Relaxed structures from a DFT study of atomic N adsorbed on bare anatase TiO2(101)

They can include metastable forms and reference structures, such as a clean host or a free molecule. Learned potentials proposed many of the starting structures, and made any amorphous part.

A slab (NO96Ti48, net moment 1 μB), relaxed in r2SCAN+rVV10 with the first 36 atoms held:
145
Lattice="11.3252 0 0 0 10.2475 0 0 0 30" pbc="T T F"
O 3.773 1.525 5
O 7.548 1.525 5
O 11.323 1.525 5
O 1.885 6.649 5
O 5.661 6.649 5
O 9.436 6.649 5
O 1.886 3.627 5.66
O 5.661 3.627 5.66
O 9.436 3.627 5.66
O 3.773 8.751 5.66
O 7.548 8.751 5.66
O 11.323 8.751 5.66
Ti 3.774 3.12 5.878
Ti 7.549 3.12 5.878
Ti 11.324 3.12 5.878
Ti 1.886 8.243 5.878
Ti 5.661 8.243 5.878
Ti 9.436 8.243 5.878
Ti 3.773 0.345 6.408
Ti 7.548 0.345 6.408
Ti 11.323 0.345 6.408
O 3.773 5.083 6.402
O 7.548 5.083 6.402
O 11.323 5.083 6.402
Ti 1.885 5.469 6.408
Ti 5.66 5.469 6.408
Ti 9.435 5.469 6.408
O 1.886 10.207 6.402
O 5.661 10.207 6.402
O 9.436 10.207 6.402
O 3.773 2.171 7.378
O 7.549 2.171 7.378
O 11.324 2.171 7.378
O 1.886 7.295 7.378
O 5.661 7.295 7.378
O 9.436 7.295 7.378
O 11.323 10.168 8.449
O 1.885 5.036 8.454
O 5.661 5.04 8.452
O 9.436 5.036 8.454
O 3.775 10.164 8.451
O 7.547 10.164 8.451
Ti 3.773 1.669 9.322
Ti 7.549 1.669 9.322
Ti 11.323 1.674 9.321
Ti 1.888 6.784 9.318
Ti 5.661 6.793 9.321
Ti 9.434 6.784 9.318
O 1.886 2.068 9.374
O 5.661 2.07 9.373
O 9.435 2.068 9.374
O 3.773 7.191 9.369
O 7.548 7.191 9.369
O 11.323 7.19 9.369
O 3.772 3.563 9.949
O 7.549 3.563 9.949
O 11.323 3.564 9.944
O 1.887 8.688 9.936
O 5.661 8.688 9.941
O 9.435 8.688 9.936
Ti 1.886 3.947 10.007
Ti 9.435 3.947 10.007
Ti 5.661 3.951 9.993
Ti 3.772 9.072 9.988
Ti 7.55 9.072 9.988
Ti 11.324 9.069 9.977
O 3.771 0.605 10.845
O 7.551 0.605 10.845
O 11.323 0.612 10.848
O 1.892 5.73 10.844
O 5.661 5.737 10.845
O 9.429 5.73 10.844
O 11.323 8.65 11.934
O 1.871 3.522 11.978
O 5.661 3.537 11.955
O 9.451 3.521 11.977
O 3.775 8.651 11.961
O 7.546 8.651 11.961
Ti 3.773 0.188 12.81
Ti 7.548 0.188 12.81
Ti 11.323 0.197 12.802
Ti 1.888 5.297 12.811
Ti 5.661 5.317 12.811
Ti 9.434 5.297 12.81
O 11.323 5.691 12.842
O 1.88 0.581 12.876
O 5.661 0.553 12.88
O 9.442 0.581 12.876
O 3.775 5.698 12.863
O 7.547 5.698 12.863
O 3.783 2.074 13.389
O 7.539 2.074 13.389
O 1.885 7.19 13.428
O 5.661 7.193 13.45
O 9.437 7.19 13.428
Ti 11.323 7.579 13.432
O 11.323 2.05 13.527
Ti 1.892 2.462 13.537
Ti 5.661 2.47 13.474
Ti 9.429 2.462 13.536
Ti 3.768 7.592 13.484
Ti 7.554 7.592 13.484
O 5.661 4.218 14.348
O 11.323 9.311 14.317
O 1.876 4.247 14.36
O 9.446 4.247 14.359
O 3.746 9.349 14.358
O 7.575 9.349 14.358
O 5.661 1.97 15.424
O 3.759 7.103 15.438
O 7.563 7.103 15.438
O 11.323 7.096 15.422
O 2.065 2.029 15.454
O 9.257 2.029 15.454
Ti 11.324 8.839 16.307
Ti 1.9 3.803 16.384
Ti 5.661 3.814 16.385
Ti 9.421 3.804 16.384
O 3.786 4.216 16.39
O 7.536 4.216 16.389
O 11.323 4.164 16.393
Ti 3.77 8.917 16.393
Ti 7.552 8.917 16.394
O 5.661 9.298 16.384
O 11.323 0.826 16.452
O 1.853 9.326 16.461
O 9.468 9.326 16.46
Ti 5.661 1.033 16.928
Ti 11.324 6.12 16.939
Ti 3.772 6.153 16.94
Ti 7.549 6.152 16.94
Ti 1.965 1.049 17.005
Ti 9.356 1.049 17.005
O 3.798 0.509 17.182
O 7.524 0.508 17.183
O 1.886 5.65 17.154
O 9.435 5.65 17.154
O 5.661 5.656 17.159
N 11.323 0.596 17.804
O 5.661 2.631 17.796
O 1.909 2.664 17.827
O 9.412 2.665 17.827
O 11.323 7.714 17.782
O 3.779 7.758 17.809
O 7.543 7.758 17.809

A slab (NO96Ti48, net moment 3 μB), relaxed in r2SCAN+rVV10 with the first 36 atoms held:
145
Lattice="11.3252 0 0 0 10.2475 0 0 0 30" pbc="T T F"
O 3.773 1.525 5
O 7.548 1.525 5
O 11.323 1.525 5
O 1.885 6.649 5
O 5.661 6.649 5
O 9.436 6.649 5
O 1.886 3.627 5.66
O 5.661 3.627 5.66
O 9.436 3.627 5.66
O 3.773 8.751 5.66
O 7.548 8.751 5.66
O 11.323 8.751 5.66
Ti 3.774 3.12 5.878
Ti 7.549 3.12 5.878
Ti 11.324 3.12 5.878
Ti 1.886 8.243 5.878
Ti 5.661 8.243 5.878
Ti 9.436 8.243 5.878
Ti 3.773 0.345 6.408
Ti 7.548 0.345 6.408
Ti 11.323 0.345 6.408
O 3.773 5.083 6.402
O 7.548 5.083 6.402
O 11.323 5.083 6.402
Ti 1.885 5.469 6.408
Ti 5.66 5.469 6.408
Ti 9.435 5.469 6.408
O 1.886 10.207 6.402
O 5.661 10.207 6.402
O 9.436 10.207 6.402
O 3.773 2.171 7.378
O 7.549 2.171 7.378
O 11.324 2.171 7.378
O 1.886 7.295 7.378
O 5.661 7.295 7.378
O 9.436 7.295 7.378
O 1.886 5.032 8.45
O 5.659 5.037 8.453
O 9.437 5.037 8.453
O 3.775 10.164 8.456
O 7.548 10.164 8.451
O 11.322 10.164 8.455
Ti 3.78 1.663 9.319
Ti 7.548 1.663 9.318
Ti 11.317 1.663 9.319
Ti 1.886 6.802 9.294
Ti 5.663 6.787 9.318
Ti 9.434 6.787 9.318
O 1.886 2.063 9.374
O 5.661 2.061 9.382
O 9.436 2.061 9.382
O 0 7.182 9.386
O 3.772 7.182 9.386
O 7.548 7.186 9.382
O -0.001 3.563 9.944
O 3.772 3.563 9.944
O 7.548 3.563 9.946
O 1.886 8.686 9.929
O 5.659 8.689 9.936
O 9.438 8.689 9.936
Ti 1.886 3.925 9.976
Ti 5.663 3.946 9.994
Ti 9.434 3.946 9.994
Ti 3.776 9.068 9.995
Ti 7.548 9.068 9.991
Ti 11.321 9.068 9.994
O 1.886 5.72 10.84
O 0.009 0.61 10.858
O 3.763 0.61 10.858
O 7.549 0.605 10.851
O 5.667 5.724 10.852
O 9.43 5.724 10.852
O 1.886 3.5 11.995
O 5.647 3.513 11.969
O 9.45 3.513 11.97
O 0.006 8.649 11.959
O 3.766 8.649 11.959
O 7.549 8.646 11.954
Ti 1.886 5.357 12.714
Ti 3.788 0.183 12.804
Ti 7.548 0.182 12.799
Ti 11.309 0.183 12.804
Ti 5.665 5.301 12.802
Ti 9.432 5.301 12.802
O 1.886 0.579 12.914
O 5.657 0.563 12.878
O 9.44 0.563 12.879
O 0.001 5.681 12.868
O 3.771 5.681 12.868
O 7.549 5.664 12.891
O 7.549 2.064 13.43
O 1.886 7.185 13.434
O 5.664 7.187 13.407
O 9.433 7.187 13.407
O 0.005 2.054 13.498
O 3.767 2.054 13.499
Ti 1.886 2.434 13.499
Ti 5.665 2.467 13.498
Ti 9.432 2.467 13.498
Ti 3.783 7.579 13.476
Ti 7.549 7.584 13.475
Ti 11.314 7.579 13.476
O 5.646 4.205 14.374
O 9.451 4.205 14.374
O 1.886 4.269 14.366
O 3.777 9.323 14.356
O 7.548 9.323 14.35
O 11.32 9.323 14.356
O 5.695 1.948 15.446
O 9.403 1.948 15.446
O 3.832 7.067 15.426
O 7.549 7.062 15.428
O 11.265 7.067 15.426
O 1.886 2.07 15.638
Ti 1.886 3.989 16.166
Ti 3.836 8.892 16.35
Ti 11.261 8.891 16.35
Ti 5.666 3.77 16.39
Ti 9.431 3.77 16.39
O 7.549 4.145 16.427
Ti 7.548 8.881 16.371
O 1.886 9.275 16.373
O 5.677 9.276 16.379
O 9.419 9.276 16.378
O 0.009 4.162 16.456
O 3.764 4.163 16.455
Ti 1.886 0.824 16.928
Ti 5.682 1.005 16.946
Ti 9.415 1.005 16.946
Ti 7.549 6.124 16.936
Ti 3.813 6.152 16.946
Ti 11.285 6.151 16.946
O 1.886 5.717 17.045
O 3.796 0.475 17.113
O 11.3 0.474 17.114
O 7.549 0.48 17.17
O 5.672 5.617 17.156
O 9.425 5.616 17.156
O 5.648 2.592 17.818
O 9.448 2.592 17.818
O 3.799 7.744 17.801
O 7.548 7.721 17.802
O 11.298 7.744 17.801
O 1.89 3.213 18.36
N 1.885 2.013 18.578
